Relaxed point defects in VMg2Cu3O6 (C2/m)

Each is one defect in a periodic cell, named by the atoms that it adds and removes. Nearby atoms may have rearranged, and its site needn't be the most stable one. Unless it was free, the lattice is the bulk crystal's, which may come from another functional.

V in place of one O atom (Cu24Mg16O47V9, charge +7), loosely relaxed in r2SCAN+rVV10:
96
Lattice="-10.304 0 0.0044 1.7194 8.9143 -5.6719 1.7194 -8.9143 -5.6719" pbc="T T T"
O 2.629 -1.391 -10.317
O -2.519 -1.254 -10.31
O -5.323 0.045 -10.346
O 2.571 1.357 -10.288
O -0.251 -0.033 -10.152
Cu -3.641 2.145 -9.189
V -0.613 1.139 -8.755
Cu 0.049 -3.382 -8.563
Cu -5.107 -2.971 -8.516
Cu -7.605 -1.435 -8.5
Cu -2.675 -1.384 -8.489
Cu 0.263 -1.072 -8.485
Cu -5.138 0.018 -8.513
O -2.266 1.231 -8.486
Cu -7.641 1.454 -8.477
Cu -2.596 4.501 -8.455
Cu -7.718 -4.522 -8.441
Cu -2.567 -4.471 -8.426
Cu -5.509 3.275 -8.42
Cu 0.203 3.434 -8.4
O -0.065 0.335 -7.177
O 0.037 -2.937 -6.782
O -5.158 -3.102 -6.709
O -7.762 -1.338 -6.691
O -2.664 -1.326 -6.658
O -4.889 0.047 -6.681
O -7.718 1.357 -6.669
O -7.613 4.482 -6.689
O -0.057 5.813 -6.737
O -5.197 5.903 -6.664
O -5.181 -5.886 -6.639
O -0.13 -5.831 -6.62
O -7.599 -4.492 -6.609
O -2.398 -4.496 -6.611
O -5.159 3.145 -6.622
O 0.007 3.088 -6.618
O -2.455 4.403 -6.644
Mg -6.232 -7.408 -5.919
V -0.715 -4.256 -5.889
Mg -5.985 -1.518 -5.769
Mg -0.863 -7.463 -5.676
Mg -3.414 -5.9 -5.67
V -5.981 -4.405 -5.729
Mg -0.867 -1.378 -5.715
Mg -5.909 1.566 -5.664
V -6.028 4.516 -5.682
V -0.816 4.468 -5.69
Mg 1.714 5.954 -5.663
Mg -0.803 7.378 -5.674
Mg 1.678 -5.955 -5.554
Mg -3.386 -3.039 -5.65
Mg -8.52 -2.912 -5.605
Mg -0.728 1.553 -5.569
Mg -8.531 3.014 -5.603
Mg -3.451 5.875 -5.582
Mg -6.083 7.444 -5.647
V -3.536 -0.191 -5.452
V -8.327 0.067 -5.531
Mg -3.47 3.099 -5.463
O 0.898 -1.27 -4.764
O -1.83 0.102 -4.753
O 0.661 -4.411 -4.654
O -1.588 -3.069 -4.698
O 1.013 1.371 -4.664
O -1.661 5.848 -4.665
O -6.76 -5.937 -4.554
O -4.415 -4.491 -4.607
O -6.75 -3.083 -4.628
O -4.288 -1.522 -4.606
O -6.824 -0.007 -4.612
O -4.138 1.37 -4.641
O -1.669 3.023 -4.63
O -6.778 3.093 -4.616
O 0.691 4.481 -4.583
O -6.833 5.869 -4.643
O -4.469 4.536 -4.545
O -1.95 -6.38 -4.274
Cu -1.64 -2.986 -2.88
Cu 0.794 -1.324 -2.91
Cu -1.76 0.091 -2.877
Cu 0.738 1.463 -2.868
Cu 0.803 -4.378 -2.834
Cu -6.805 -3.003 -2.81
Cu -4.347 -1.655 -2.809
Cu -6.801 0.05 -2.797
Cu -4.285 1.406 -2.767
Cu -1.733 2.943 -2.794
Cu -6.826 3.034 -2.802
O -9.557 -1.328 -1.074
O -9.705 1.43 -1.063
O -4.314 -1.518 -1.013
O -6.795 0.049 -0.974
O -1.699 -0.026 -1.036
O -4.446 1.326 -0.883
V -5.177 -0.232 -0.233
V -0.054 -0.014 -0.014

V in place of one O atom (Cu24Mg16O47V9, charge +2, atomic moments summing to 0.9 μB), loosely relaxed in r2SCAN+rVV10:
96
Lattice="-10.304 0 0.0044 1.7194 8.9143 -5.6719 1.7194 -8.9143 -5.6719" pbc="T T T"
O 2.648 -1.376 -10.308
O -5.272 0.002 -10.33
O 2.665 1.405 -10.304
O -2.634 -1.528 -10.228
O 0.073 0.042 -10.226
V -1.687 -0.041 -10.052
Cu -2.671 1.655 -8.606
Cu -7.719 -4.463 -8.498
Cu -2.583 -4.426 -8.5
Cu -5.153 -3.046 -8.497
Cu 0.015 -3.012 -8.506
Cu 2.577 -1.439 -8.5
Cu -5.096 0.082 -8.522
Cu -7.695 1.463 -8.488
Cu -5.101 2.994 -8.499
Cu -0.081 2.999 -8.508
Cu -2.574 4.404 -8.501
Cu -2.783 -1.689 -8.412
Cu 0.295 0.06 -8.413
O -0.05 -5.805 -6.689
O -7.585 -4.449 -6.691
O -2.442 -4.397 -6.691
O -5.219 -3.087 -6.693
O -0.062 -3.048 -6.691
O -7.787 -1.376 -6.687
O -5.024 0.02 -6.709
O -7.794 1.402 -6.681
O -2.639 1.393 -6.715
O -5.236 3.09 -6.695
O -0.085 3.081 -6.691
O -7.617 4.456 -6.685
O -2.466 4.45 -6.693
O -0.071 5.846 -6.682
O -5.226 5.867 -6.672
O -5.169 -5.913 -6.621
O -2.612 -1.394 -6.648
O 0.113 0.014 -6.628
V 1.697 -8.905 -5.67
Mg -0.798 -7.365 -5.657
Mg 1.712 -5.911 -5.669
Mg -3.413 -5.831 -5.656
V -0.842 -4.403 -5.655
Mg 1.72 -2.954 -5.68
Mg -5.995 -1.46 -5.678
V -8.581 0.014 -5.656
V -3.407 0.051 -5.746
Mg -6.007 1.488 -5.659
Mg -3.445 2.986 -5.676
Mg 1.703 2.978 -5.67
V -6.042 4.425 -5.658
V -0.86 4.446 -5.657
Mg -3.459 5.891 -5.674
Mg 1.7 5.936 -5.663
Mg -6.09 7.385 -5.652
Mg -0.823 7.412 -5.656
Mg -6.106 -7.383 -5.636
V -6.029 -4.408 -5.637
Mg -3.436 -2.942 -5.639
Mg -0.856 -1.462 -5.63
Mg -0.867 1.497 -5.645
O -1.658 -5.831 -4.651
O -4.249 -1.369 -4.686
O -6.985 0.01 -4.667
O -4.24 1.424 -4.688
O -1.689 5.869 -4.652
O -6.831 -5.817 -4.636
O -4.415 -4.426 -4.635
O 0.742 -4.429 -4.641
O -6.801 -3.065 -4.624
O -1.645 -3.06 -4.62
O 0.938 -1.382 -4.634
O -1.862 0.027 -4.634
O 0.928 1.403 -4.634
O -6.814 3.085 -4.61
O -1.673 3.083 -4.636
O -4.437 4.447 -4.636
O 0.715 4.456 -4.639
O -6.848 5.829 -4.633
Cu -4.16 -1.561 -2.908
Cu -7.161 0.027 -2.872
Cu -4.14 1.665 -2.91
Cu -9.443 -4.427 -2.825
Cu -6.948 -3.03 -2.814
Cu -1.742 -3.003 -2.816
Cu 0.856 -1.455 -2.829
Cu -1.724 0.019 -2.828
Cu 0.843 1.471 -2.829
Cu -6.906 3.017 -2.785
Cu -1.743 3.041 -2.826
V -5.196 0.065 -1.258
O -4.31 -1.459 -1.079
O -4.279 1.564 -1.074
O -9.55 -1.382 -1.019
O -6.947 0.028 -1.047
O -1.631 0.016 -1.011
O -9.553 1.401 -1.02

V in place of one O atom (Cu24Mg16O47V9, charge +6, atomic moments summing to 0.9 μB), loosely relaxed in r2SCAN+rVV10:
96
Lattice="-10.304 0 0.0044 1.7194 8.9143 -5.6719 1.7194 -8.9143 -5.6719" pbc="T T T"
O -2.502 -1.268 -10.363
O -5.298 0.05 -10.368
O 2.661 -1.383 -10.322
O 2.579 1.368 -10.312
O -0.18 -0.073 -10.241
V -0.688 1.049 -8.918
Cu 0.034 -3.31 -8.583
Cu -2.602 -1.178 -8.551
Cu -5.172 0.081 -8.554
Cu -7.703 -4.448 -8.469
Cu -5.168 -3.038 -8.527
Cu -7.502 -1.453 -8.499
Cu 0.473 -1.012 -8.469
Cu -7.704 1.409 -8.494
Cu -3.077 1.537 -8.497
Cu -5.114 3.039 -8.509
Cu -2.592 4.36 -8.487
Cu 0.173 3.365 -8.42
O -0.217 0.389 -7.337
O 0.015 -2.917 -6.791
O -5.204 -5.894 -6.663
O -7.619 -4.445 -6.652
O -5.198 -3.121 -6.72
O -7.756 -1.318 -6.691
O -2.617 -1.346 -6.737
O -5.006 0.046 -6.738
O -7.78 1.341 -6.68
O -2.676 1.449 -6.661
O -5.178 3.122 -6.699
O -2.429 4.419 -6.678
O -7.58 4.455 -6.716
O -0.041 5.817 -6.733
O -5.196 5.889 -6.672
O -0.154 -5.834 -6.612
O -2.413 -4.469 -6.648
O -0.006 3.128 -6.628
V -0.739 -4.237 -5.904
Mg -6.22 -7.369 -5.809
Mg -0.862 -7.466 -5.707
Mg -3.455 -5.863 -5.721
V -6.023 -4.417 -5.667
Mg -3.421 -2.954 -5.678
Mg -5.923 -1.49 -5.73
Mg -0.917 -1.413 -5.653
V -3.433 0.074 -5.694
Mg -0.876 1.548 -5.683
Mg -5.937 1.554 -5.705
V -6.018 4.476 -5.673
Mg 1.723 5.942 -5.71
Mg -6.081 7.431 -5.667
Mg -0.793 7.361 -5.713
Mg 1.666 -5.931 -5.609
Mg -8.518 -2.903 -5.641
Mg -8.558 3.004 -5.632
Mg -3.432 3.005 -5.586
V -0.831 4.439 -5.645
Mg -3.443 5.86 -5.642
V -8.338 0.063 -5.498
O 0.891 -1.287 -4.778
O 0.644 -4.406 -4.674
O -1.615 -3.115 -4.694
O -4.192 -1.374 -4.704
O -1.797 0.053 -4.683
O 0.916 1.356 -4.726
O -6.822 5.858 -4.659
O -1.674 5.886 -4.691
O -6.827 -5.852 -4.644
O -4.422 -4.479 -4.631
O -6.765 -3.043 -4.625
O -6.845 0.024 -4.597
O -4.226 1.369 -4.589
O -6.788 3.081 -4.638
O -1.638 3.095 -4.592
O -4.44 4.467 -4.602
O 0.734 4.498 -4.607
O -2.048 -6.41 -4.296
Cu 0.806 -4.424 -2.856
Cu -1.679 -3.029 -2.873
Cu -4.285 -1.439 -2.91
Cu 0.809 -1.327 -2.92
Cu -1.719 0.015 -2.861
Cu 0.74 1.416 -2.902
Cu -6.826 -3.014 -2.81
Cu -6.85 0.135 -2.787
Cu -4.382 1.406 -2.765
Cu -6.842 2.998 -2.819
Cu -1.75 2.997 -2.777
Cu -4.262 4.374 -2.801
O -4.315 -1.5 -1.102
O -9.547 -1.336 -1.085
O -9.669 1.425 -1.081
O -1.679 -0.025 -1.035
O -6.817 0.078 -0.97
O -4.453 1.353 -0.9
V -5.184 -0.219 -0.311
V -0.047 -0.003 -0.04

V in place of one Cu atom (Cu23Mg16O48V9, charge +4), loosely relaxed in r2SCAN+rVV10:
96
Lattice="-10.304 0 0.0044 1.7194 8.9143 -5.6719 1.7194 -8.9143 -5.6719" pbc="T T T"
O -2.511 -1.412 -10.327
O 2.668 -1.36 -10.319
O -5.324 -0.026 -10.318
O -0.148 -0.009 -10.308
O -2.539 1.346 -10.315
O 2.597 1.531 -9.963
Cu 2.579 -4.419 -8.509
Cu -5.177 -2.976 -8.515
Cu 0.03 -2.976 -8.498
Cu 2.579 -1.516 -8.509
Cu -2.574 -1.436 -8.507
Cu -5.075 -0.096 -8.518
Cu -0.071 -0.097 -8.496
Cu -2.575 1.342 -8.507
V 2.58 2.419 -8.512
Cu -5.206 3.066 -8.528
Cu 0.061 3.067 -8.487
O -7.743 1.534 -7.057
O -0.06 -5.877 -6.659
O -5.227 -5.845 -6.696
O -7.592 -4.459 -6.706
O -2.466 -4.495 -6.689
O -5.213 -3.075 -6.704
O -0.054 -3.094 -6.683
O -7.814 -1.36 -6.696
O -2.635 -1.412 -6.686
O -4.999 -0.009 -6.705
O 0.178 -0.026 -6.696
O -2.609 1.345 -6.7
O -5.206 3.064 -6.734
O -0.028 3.055 -6.694
O -7.629 4.411 -6.724
O -2.432 4.451 -6.703
O -5.231 5.791 -6.709
O -0.064 5.851 -6.686
V -0.897 -4.447 -5.751
Mg -6.025 -7.439 -5.652
Mg -8.563 -5.925 -5.733
V -5.975 -4.44 -5.712
Mg -8.562 -3.042 -5.678
Mg -3.44 -2.975 -5.656
Mg -6.003 -1.473 -5.683
Mg -0.905 -1.511 -5.677
Mg -5.965 1.487 -5.716
Mg -0.841 1.475 -5.691
Mg -3.409 2.94 -5.725
Mg -3.425 5.939 -5.685
Mg 1.696 5.871 -5.663
Mg -5.961 7.404 -5.664
Mg -0.863 7.441 -5.658
Mg -0.901 -7.429 -5.628
Mg -3.457 -5.975 -5.617
V 1.635 -0.169 -5.563
V -3.42 -0.01 -5.636
Mg 1.697 2.991 -5.612
V -5.971 4.468 -5.592
V -0.89 4.474 -5.63
O -6.802 -3.064 -4.656
O -7.013 0.054 -4.729
O 0.964 1.349 -4.688
O -4.214 1.383 -4.651
O -6.806 3.037 -4.683
O -4.401 4.419 -4.654
O -6.812 5.82 -4.658
O -6.839 -5.859 -4.649
O -1.66 -5.852 -4.609
O -4.434 -4.464 -4.638
O 0.763 -4.506 -4.62
O -1.635 -3.124 -4.631
O 0.885 -1.484 -4.636
O -4.229 -1.39 -4.642
O -1.812 -0.011 -4.618
O -1.639 3.068 -4.646
O 0.726 4.455 -4.636
O -1.653 5.839 -4.637
Cu -6.911 0.082 -2.88
Cu -4.293 -4.416 -2.834
Cu 0.858 -4.14 -2.838
Cu -6.854 -3.012 -2.845
Cu -1.732 -3.012 -2.824
Cu -9.441 -1.452 -2.832
Cu -4.291 -1.456 -2.835
Cu -1.676 0.081 -2.79
Cu 0.86 1.392 -2.838
Cu -4.291 1.462 -2.836
Cu -6.853 2.964 -2.847
Cu -1.734 2.965 -2.823
Cu -4.293 4.353 -2.836
O -6.773 -0.01 -1.052
O -9.47 -1.484 -1.033
O -4.356 -1.39 -1.029
O -9.55 1.349 -0.985
O -4.372 1.384 -1.02
O -1.572 0.053 -0.941
V -10.22 -0.168 -0.107
V -5.164 -0.01 -0.034

V in place of one Cu atom (Cu23Mg16O48V9, charge +3, atomic moments summing to 0.9 μB), loosely relaxed in r2SCAN+rVV10:
96
Lattice="-10.304 0 0.0044 1.7194 8.9143 -5.6719 1.7194 -8.9143 -5.6719" pbc="T T T"
O -2.509 -1.404 -10.326
O 2.663 -1.361 -10.317
O -5.311 -0.019 -10.319
O -0.141 -0.006 -10.309
O -2.53 1.357 -10.317
O 2.605 1.496 -10.086
Cu 2.579 -4.43 -8.51
Cu -5.161 -2.984 -8.511
Cu 0.013 -2.985 -8.503
Cu 2.579 -1.523 -8.509
Cu -2.574 -1.44 -8.507
Cu -5.089 -0.064 -8.518
Cu -0.058 -0.063 -8.495
Cu -2.573 1.384 -8.507
V -7.722 2.238 -8.504
Cu -5.164 3.033 -8.524
Cu 0.019 3.033 -8.489
O -7.752 1.496 -6.928
O -0.063 -5.868 -6.67
O -5.219 -5.844 -6.697
O -7.595 -4.461 -6.704
O -2.465 -4.482 -6.689
O -5.213 -3.076 -6.699
O -0.058 -3.086 -6.687
O -7.81 -1.361 -6.698
O -2.637 -1.404 -6.689
O -5.006 -0.006 -6.705
O 0.165 -0.019 -6.695
O -2.617 1.358 -6.698
O -5.206 3.066 -6.724
O -0.042 3.059 -6.689
O -7.623 4.43 -6.712
O -2.438 4.454 -6.701
O -5.225 5.804 -6.708
O -0.059 5.852 -6.683
Mg -6.018 -7.437 -5.657
Mg -8.568 -5.927 -5.718
V -5.983 -4.451 -5.698
V -0.891 -4.451 -5.735
Mg -8.568 -3.029 -5.685
Mg -3.439 -2.973 -5.66
Mg -6.004 -1.478 -5.684
Mg -0.899 -1.506 -5.679
Mg -5.982 1.486 -5.713
Mg -0.848 1.477 -5.685
Mg -3.417 2.947 -5.711
Mg -3.426 5.942 -5.682
Mg 1.702 5.885 -5.658
Mg -5.967 7.409 -5.664
Mg -0.863 7.437 -5.657
Mg -0.885 -7.428 -5.629
Mg -3.448 -5.967 -5.631
V 1.648 -0.138 -5.577
V -3.428 -0.005 -5.642
Mg 1.703 2.987 -5.626
V -5.977 4.463 -5.607
V -0.883 4.463 -5.645
O -6.824 -5.856 -4.652
O -6.807 -3.063 -4.658
O -7.008 0.04 -4.711
O 0.955 1.357 -4.679
O -6.804 3.046 -4.672
O -4.402 4.432 -4.654
O -6.809 5.829 -4.655
O -1.66 -5.848 -4.617
O -4.428 -4.461 -4.641
O 0.756 -4.486 -4.632
O -1.641 -3.111 -4.633
O 0.895 -1.46 -4.641
O -4.23 -1.388 -4.644
O -1.816 -0.008 -4.625
O -4.22 1.383 -4.65
O -1.647 3.07 -4.645
O 0.729 4.453 -4.639
O -1.653 5.838 -4.643
Cu -6.901 0.074 -2.87
Cu -4.293 -4.423 -2.835
Cu 0.859 -4.251 -2.838
Cu -6.858 -3.011 -2.846
Cu -1.728 -3.01 -2.824
Cu -4.292 -1.463 -2.836
Cu 0.861 -1.475 -2.838
Cu -1.686 0.074 -2.8
Cu 0.86 1.417 -2.837
Cu -4.293 1.467 -2.836
Cu -6.856 2.968 -2.844
Cu -1.729 2.969 -2.826
Cu -4.293 4.389 -2.836
O -9.481 -1.459 -1.03
O -4.355 -1.387 -1.028
O -6.769 -0.007 -1.044
O -1.577 0.04 -0.958
O -9.541 1.357 -0.992
O -4.365 1.384 -1.021
V -10.234 -0.137 -0.094
V -5.157 -0.005 -0.029

V in place of one Mg atom (Cu24Mg15O48V9, charge +3), relaxed in r2SCAN+rVV10:
96
Lattice="-10.304 0 0.0044 1.7194 8.9143 -5.6719 1.7194 -8.9143 -5.6719" pbc="T T T"
O -2.494 -1.369 -10.308
O 2.643 -1.346 -10.294
O -5.294 0.034 -10.339
O -0.108 0.006 -10.326
O -2.52 1.401 -10.325
O 2.697 1.535 -10.344
Cu -5.171 -3.003 -8.535
Cu 0.028 -3.046 -8.49
Cu 2.54 -1.454 -8.488
Cu -2.567 -1.443 -8.496
Cu 0.004 0.007 -8.513
Cu -5.158 0.072 -8.519
Cu -2.563 1.447 -8.513
Cu -7.692 1.472 -8.512
Cu -5.177 3 -8.516
Cu 0.053 2.991 -8.512
Cu -7.693 4.42 -8.514
Cu -2.58 4.43 -8.496
O 0.084 -5.877 -6.679
O -5.248 -5.829 -6.681
O -7.712 -4.566 -6.675
O -2.431 -4.473 -6.694
O -5.258 -3.106 -6.725
O -0.066 -3.12 -6.674
O -7.781 -1.415 -6.678
O -2.618 -1.406 -6.683
O -5.021 0.002 -6.706
O 0.136 0.003 -6.704
O -7.785 1.37 -6.702
O -2.641 1.375 -6.703
O -5.213 3.074 -6.699
O -0.059 3.083 -6.702
O -7.602 4.454 -6.702
O -2.444 4.462 -6.691
O -5.214 5.845 -6.699
O -0.048 5.874 -6.667
Mg -5.998 -7.43 -5.67
Mg -0.866 -7.435 -5.669
Mg -3.428 -5.98 -5.682
V 1.715 -5.953 -5.718
V -5.922 -4.412 -5.653
Mg 1.718 -2.964 -5.67
Mg -3.435 -2.938 -5.683
Mg -6.019 -1.461 -5.668
Mg -0.848 -1.453 -5.681
V -3.435 0.024 -5.672
V 1.72 0.014 -5.676
Mg -6.012 1.486 -5.666
Mg -0.856 1.485 -5.682
Mg -3.435 2.975 -5.674
Mg 1.72 2.973 -5.679
V -6.001 4.447 -5.676
V -0.865 4.446 -5.663
Mg -3.434 5.939 -5.669
Mg 1.719 5.899 -5.678
Mg -5.984 7.426 -5.661
Mg -0.886 7.426 -5.679
V 1.714 8.802 -5.659
V -3.435 8.9 -5.675
V -0.937 -4.396 -5.635
O -6.953 -5.867 -4.676
O -1.619 -5.836 -4.661
O 0.838 -4.572 -4.675
O -6.803 -3.116 -4.661
O -4.247 -1.41 -4.664
O 0.911 -1.412 -4.662
O 0.92 1.372 -4.652
O -1.658 3.07 -4.65
O -6.824 5.871 -4.67
O -4.411 -4.474 -4.642
O -1.621 -3.085 -4.607
O -7.001 0.002 -4.643
O -1.847 0.004 -4.639
O -4.228 1.374 -4.645
O -6.81 3.081 -4.642
O -4.424 4.459 -4.646
O 0.738 4.452 -4.647
O -1.654 5.842 -4.636
Cu -6.903 -3.03 -2.845
Cu -1.72 -2.975 -2.799
Cu -9.407 -1.442 -2.849
Cu -4.298 -1.447 -2.85
Cu -6.868 0.003 -2.833
Cu -1.707 0.069 -2.824
Cu -4.299 1.439 -2.835
Cu 0.841 1.462 -2.843
Cu -6.928 2.993 -2.83
Cu -1.711 2.995 -2.836
Cu -4.266 4.429 -2.841
Cu 0.834 4.429 -2.836
O -4.373 -1.373 -1.037
O -9.514 -1.337 -1.042
O -6.757 0.009 -1.02
O -1.565 0.033 -1.004
O -4.34 1.395 -1.024
O -9.551 1.532 -1.013

V in place of one Mg atom (Cu24Mg15O48V9, charge +2, atomic moments summing to 0.9 μB), loosely relaxed in r2SCAN+rVV10:
96
Lattice="-10.304 0 0.0044 1.7194 8.9143 -5.6719 1.7194 -8.9143 -5.6719" pbc="T T T"
O -2.498 -1.375 -10.313
O 2.643 -1.353 -10.297
O -5.287 0.017 -10.336
O -0.11 0.005 -10.325
O -2.519 1.396 -10.326
O 2.674 1.484 -10.34
Cu -5.168 -3.006 -8.534
Cu 0.021 -3.032 -8.493
Cu 2.542 -1.454 -8.49
Cu -2.564 -1.439 -8.5
Cu 0 0.007 -8.511
Cu -5.153 0.056 -8.518
Cu -2.566 1.445 -8.513
Cu -7.689 1.479 -8.509
Cu -5.19 3.002 -8.513
Cu 0.036 2.99 -8.51
Cu -7.694 4.404 -8.506
Cu -2.579 4.435 -8.498
O 0.044 -5.868 -6.676
O -5.23 -5.831 -6.686
O -7.679 -4.532 -6.678
O -2.433 -4.47 -6.695
O -5.249 -3.097 -6.724
O -0.073 -3.103 -6.678
O -7.783 -1.406 -6.68
O -2.622 -1.404 -6.685
O -5.022 0.001 -6.703
O 0.131 0.006 -6.701
O -7.786 1.375 -6.699
O -2.639 1.378 -6.702
O -5.211 3.074 -6.697
O -0.061 3.082 -6.698
O -7.604 4.454 -6.696
O -2.445 4.461 -6.691
O -5.212 5.846 -6.699
O -0.05 5.869 -6.669
Mg -6.002 -7.432 -5.675
Mg -0.864 -7.434 -5.673
Mg -3.429 -5.973 -5.681
V 1.717 -5.951 -5.694
V -5.938 -4.419 -5.664
Mg 1.718 -2.966 -5.673
Mg -3.436 -2.945 -5.684
Mg -6.017 -1.464 -5.669
Mg -0.849 -1.458 -5.681
V -3.434 0.019 -5.672
V 1.72 0.016 -5.674
Mg -6.01 1.486 -5.67
Mg -0.857 1.487 -5.678
Mg -3.434 2.974 -5.675
Mg 1.719 2.973 -5.677
V -6.001 4.449 -5.676
V -0.864 4.448 -5.658
Mg -3.434 5.94 -5.672
Mg 1.719 5.908 -5.68
Mg -5.988 7.427 -5.665
Mg -0.882 7.427 -5.679
V 1.714 8.82 -5.662
V -3.433 8.903 -5.673
V -0.922 -4.405 -5.636
O -6.905 -5.863 -4.671
O -1.637 -5.837 -4.658
O 0.806 -4.53 -4.666
O -6.797 -3.1 -4.66
O -4.243 -1.408 -4.663
O 0.913 -1.404 -4.662
O 0.92 1.376 -4.651
O -6.821 5.867 -4.671
O -4.415 -4.47 -4.643
O -1.63 -3.082 -4.613
O -6.996 0.004 -4.645
O -1.845 0.003 -4.643
O -4.229 1.378 -4.647
O -6.807 3.079 -4.645
O -1.658 3.071 -4.648
O -4.421 4.459 -4.648
O 0.74 4.454 -4.65
O -1.656 5.845 -4.639
Cu -6.895 -3.022 -2.844
Cu -1.725 -2.983 -2.804
Cu -9.409 -1.437 -2.849
Cu -4.3 -1.444 -2.847
Cu -6.866 0.004 -2.834
Cu -1.712 0.049 -2.828
Cu -4.295 1.441 -2.835
Cu 0.827 1.475 -2.842
Cu -6.911 2.992 -2.833
Cu -1.692 3 -2.833
Cu -4.267 4.432 -2.841
Cu 0.835 4.411 -2.839
O -4.369 -1.377 -1.034
O -9.512 -1.345 -1.041
O -6.755 0.006 -1.021
O -1.574 0.014 -1.009
O -4.344 1.392 -1.024
O -9.536 1.489 -1.012
